Relaxed structures: P4/nmm ThOSe(001) on Fm-3m CaSe(100)

5 cells of ThOSe(001) on 5 of CaSe(100), with [1-20] along [01-3]; the film is strained by +3.9% and +3.9% in the plane and −3.9% along its normal. The learned potential PET-MAD placed the film on the substrate, for up to three pairs of terminations. DFT then relaxed up to 6 Å on each side of the interface, with the rest of the substrate held and the rest of the film rigid, and the same atoms of each slab alone.

The interface (35 Ca, 40 O, 75 Se and 40 Th atoms), relaxed in r2SCAN+rVV10:
190
Lattice="4.1864 8.3727 0 -8.3727 4.1864 0 0 0 60.48" pbc="T T F"
Se -2.093 2.092 7.18
Se -6.279 6.279 7.18
Se -2.093 6.279 7.18
Se 2.094 6.279 7.18
Se -2.093 10.465 7.18
Ca -8.372 4.185 7.292
Ca -4.186 4.185 7.292
Ca 0.001 4.185 7.292
Ca -4.186 8.372 7.292
Ca 0.001 8.372 7.292
Ca -2.093 2.093 10.146
Ca -6.279 6.279 10.146
Ca -2.093 6.279 10.146
Ca 2.094 6.279 10.146
Ca -2.093 10.466 10.146
Se -4.188 4.186 10.187
Se -0.002 4.186 10.187
Se -4.188 8.372 10.187
Se -0.002 8.372 10.187
Se 4.185 8.372 10.187
Ca 0 0 13.125
Se -2.093 2.093 13.125
Ca -4.186 4.186 13.125
Ca 0 4.186 13.125
Se -6.279 6.279 13.125
Se -2.093 6.28 13.125
Se 2.093 6.279 13.125
Ca -4.186 8.373 13.125
Ca 0 8.373 13.125
Se -2.093 10.466 13.125
Se 0 0 16.085
Ca -2.093 2.093 16.085
Se -4.186 4.186 16.085
Se 0 4.186 16.085
Ca -6.279 6.279 16.085
Ca -2.093 6.28 16.085
Ca 2.093 6.279 16.085
Se -4.186 8.373 16.085
Se 0 8.373 16.085
Ca -2.093 10.466 16.085
Ca 0 0 19.045
Se -2.093 2.093 19.045
Ca -4.186 4.186 19.045
Ca 0 4.186 19.045
Se -6.279 6.279 19.045
Se -2.093 6.28 19.045
Se 2.093 6.279 19.045
Ca -4.186 8.373 19.045
Ca 0 8.373 19.045
Se -2.093 10.466 19.045
Se 0 0.002 21.988
Ca -2.102 2.11 22.019
Se -4.198 4.179 21.996
Se 0.007 4.172 21.996
Ca -6.26 6.287 22.018
Ca -2.093 6.281 21.993
Ca 2.077 6.271 22.017
Se -4.194 8.384 21.995
Se 0.014 8.38 21.995
Ca -2.086 10.447 22.015
Ca -8.37 4.187 24.823
Ca -4.205 4.186 24.925
Ca -0.003 4.167 24.922
Se -2.09 6.282 24.877
Ca -4.185 8.391 24.931
Ca 0.02 8.369 24.928
Se -2.091 2.128 25.022
Se -6.242 6.272 25.016
Se 2.061 6.282 25.006
Se -2.101 10.43 25
Se 1.138 8.652 28.142
Se -4.561 9.46 28.141
Se 0.332 2.934 28.153
Se -5.388 3.76 28.152
Se -2.121 6.189 28.316
Th -2.546 3.269 29.39
Th 0.807 5.774 29.398
Th -5.051 6.623 29.389
Th -1.697 9.126 29.397
Th -4.213 12.478 29.471
O -1.296 1.567 30.615
O -6.751 5.373 30.619
O 2.509 7.024 30.612
O -6.303 8.294 30.638
O -0.028 10.385 30.638
O -2.948 10.827 30.615
O -0.855 4.504 30.679
O -3.813 4.934 30.681
O -0.426 7.461 30.675
O -3.383 7.892 30.676
Th 0.387 2.867 31.889
Th -5.45 3.692 31.889
Th -2.122 6.196 31.856
Th 1.211 8.707 31.892
Th -4.628 9.528 31.892
Se -2.539 3.267 33.045
Se 0.81 5.779 33.045
Se -5.051 6.617 33.045
Se -1.702 9.128 33.045
Se -4.213 12.477 33.045
Se 0.392 2.848 34.955
Se -5.469 3.686 34.955
Se -2.12 6.197 34.955
Se 1.229 8.709 34.955
Se -4.632 9.546 34.955
Th -2.538 3.264 36.127
Th 0.811 5.775 36.127
Th -5.05 6.613 36.127
Th -1.701 9.124 36.127
Th -4.213 12.473 36.127
O -1.282 1.592 37.385
O -0.865 4.521 37.386
O -3.794 4.941 37.385
O -6.726 5.358 37.386
O 2.485 7.033 37.386
O -0.445 7.453 37.385
O -3.376 7.87 37.386
O -6.306 8.29 37.385
O -0.027 10.382 37.386
O -2.957 10.802 37.385
Th 0.394 2.848 38.637
Th -5.466 3.685 38.637
Th -2.117 6.197 38.637
Th 1.232 8.709 38.637
Th -4.629 9.546 38.637
Se -2.539 3.267 39.813
Se 0.81 5.779 39.813
Se -5.051 6.617 39.813
Se -1.702 9.128 39.813
Se -4.213 12.477 39.813
Se 0.392 2.848 41.724
Se -5.469 3.686 41.724
Se -2.12 6.197 41.724
Se 1.229 8.709 41.724
Se -4.632 9.546 41.724
Th -2.538 3.264 42.896
Th 0.811 5.775 42.896
Th -5.05 6.613 42.896
Th -1.701 9.124 42.896
Th -4.213 12.473 42.896
O -1.282 1.592 44.153
O -0.865 4.521 44.154
O -3.794 4.941 44.153
O -6.726 5.358 44.154
O 2.485 7.033 44.154
O -0.445 7.453 44.153
O -3.376 7.87 44.154
O -6.306 8.29 44.153
O -0.027 10.382 44.154
O -2.957 10.802 44.153
Th 0.394 2.848 45.406
Th -5.466 3.685 45.406
Th -2.117 6.197 45.406
Th 1.232 8.709 45.406
Th -4.629 9.546 45.406
Se -2.539 3.267 46.582
Se 0.81 5.779 46.582
Se -5.051 6.617 46.582
Se -1.702 9.128 46.582
Se -4.213 12.477 46.582
Se 0.392 2.848 48.492
Se -5.469 3.686 48.492
Se -2.12 6.197 48.492
Se 1.229 8.709 48.492
Se -4.632 9.546 48.492
Th -2.543 3.262 49.644
Th 0.807 5.774 49.644
Th -5.054 6.611 49.644
Th -1.705 9.123 49.644
Th -4.217 12.472 49.644
O -1.282 1.589 50.882
O -0.864 4.519 50.882
O -3.794 4.938 50.882
O -6.725 5.356 50.882
O 2.485 7.03 50.882
O -0.445 7.45 50.882
O -3.376 7.868 50.882
O -6.306 8.287 50.882
O -0.026 10.38 50.882
O -2.957 10.799 50.882
Th 0.39 2.841 52.08
Th -5.471 3.679 52.08
Th -2.122 6.19 52.08
Th 1.227 8.702 52.08
Th -4.634 9.54 52.08
Se -2.545 3.266 53.302
Se 0.804 5.778 53.302
Se -5.057 6.615 53.302
Se -1.707 9.127 53.302
Se -4.219 12.476 53.302

The strained slab of P4/nmm ThOSe(001) alone (40 O, 40 Se and 40 Th atoms), relaxed in r2SCAN+rVV10:
120
Lattice="4.1864 8.3727 0 -8.3727 4.1864 0 0 0 38.4" pbc="T T F"
Se 0.392 2.85 6.6
Se -5.469 3.687 6.6
Se -2.12 6.199 6.6
Se 1.229 8.711 6.6
Se -4.631 9.548 6.6
Th -2.539 3.268 7.851
Th 0.811 5.78 7.851
Th -5.05 6.617 7.851
Th -1.701 9.129 7.851
Th -4.213 12.478 7.851
O -1.282 1.594 9.084
O -0.864 4.525 9.083
O -3.794 4.943 9.084
O -6.725 5.362 9.083
O 2.485 7.037 9.083
O -0.445 7.455 9.084
O -3.376 7.874 9.083
O -6.306 8.292 9.084
O -0.026 10.386 9.083
O -2.957 10.804 9.084
Th 0.392 2.85 10.32
Th -5.469 3.687 10.32
Th -2.119 6.199 10.32
Th 1.23 8.71 10.32
Th -4.631 9.548 10.32
Se -2.538 3.268 11.477
Se 0.811 5.78 11.477
Se -5.05 6.618 11.477
Se -1.701 9.129 11.477
Se -4.213 12.479 11.477
Se 0.392 2.849 13.388
Se -5.469 3.687 13.388
Se -2.12 6.198 13.388
Se 1.23 8.71 13.388
Se -4.631 9.547 13.388
Th -2.538 3.265 14.56
Th 0.811 5.776 14.56
Th -5.05 6.614 14.56
Th -1.7 9.126 14.56
Th -4.212 12.475 14.56
O -1.282 1.593 15.817
O -0.864 4.522 15.819
O -3.794 4.942 15.817
O -6.725 5.359 15.819
O 2.485 7.034 15.819
O -0.445 7.454 15.817
O -3.376 7.871 15.819
O -6.306 8.291 15.817
O -0.027 10.383 15.819
O -2.957 10.803 15.817
Th 0.395 2.849 17.07
Th -5.466 3.686 17.07
Th -2.117 6.198 17.07
Th 1.232 8.71 17.07
Th -4.629 9.547 17.07
Se -2.538 3.268 18.246
Se 0.811 5.78 18.246
Se -5.05 6.618 18.246
Se -1.701 9.129 18.246
Se -4.213 12.479 18.246
Se 0.392 2.849 20.157
Se -5.469 3.687 20.157
Se -2.12 6.198 20.157
Se 1.23 8.71 20.157
Se -4.631 9.547 20.157
Th -2.538 3.265 21.329
Th 0.811 5.776 21.329
Th -5.05 6.614 21.329
Th -1.7 9.126 21.329
Th -4.212 12.475 21.329
O -1.282 1.593 22.586
O -0.864 4.522 22.587
O -3.794 4.942 22.586
O -6.725 5.359 22.587
O 2.485 7.034 22.587
O -0.445 7.454 22.586
O -3.376 7.871 22.587
O -6.306 8.291 22.586
O -0.027 10.383 22.587
O -2.957 10.803 22.586
Th 0.395 2.849 23.838
Th -5.466 3.686 23.838
Th -2.117 6.198 23.838
Th 1.232 8.71 23.838
Th -4.629 9.547 23.838
Se -2.538 3.268 25.015
Se 0.811 5.78 25.015
Se -5.05 6.618 25.015
Se -1.701 9.129 25.015
Se -4.213 12.479 25.015
Se 0.392 2.849 26.925
Se -5.469 3.687 26.925
Se -2.12 6.198 26.925
Se 1.23 8.71 26.925
Se -4.631 9.547 26.925
Th -2.542 3.263 28.077
Th 0.807 5.775 28.077
Th -5.054 6.612 28.077
Th -1.705 9.124 28.077
Th -4.217 12.473 28.077
O -1.282 1.59 29.315
O -0.863 4.52 29.315
O -3.793 4.939 29.315
O -6.724 5.357 29.315
O 2.486 7.032 29.315
O -0.444 7.451 29.315
O -3.375 7.869 29.315
O -6.305 8.289 29.315
O -0.026 10.381 29.315
O -2.956 10.8 29.315
Th 0.39 2.842 30.513
Th -5.471 3.68 30.513
Th -2.122 6.192 30.513
Th 1.227 8.703 30.513
Th -4.633 9.541 30.513
Se -2.544 3.267 31.735
Se 0.805 5.779 31.735
Se -5.056 6.616 31.735
Se -1.707 9.128 31.735
Se -4.219 12.477 31.735
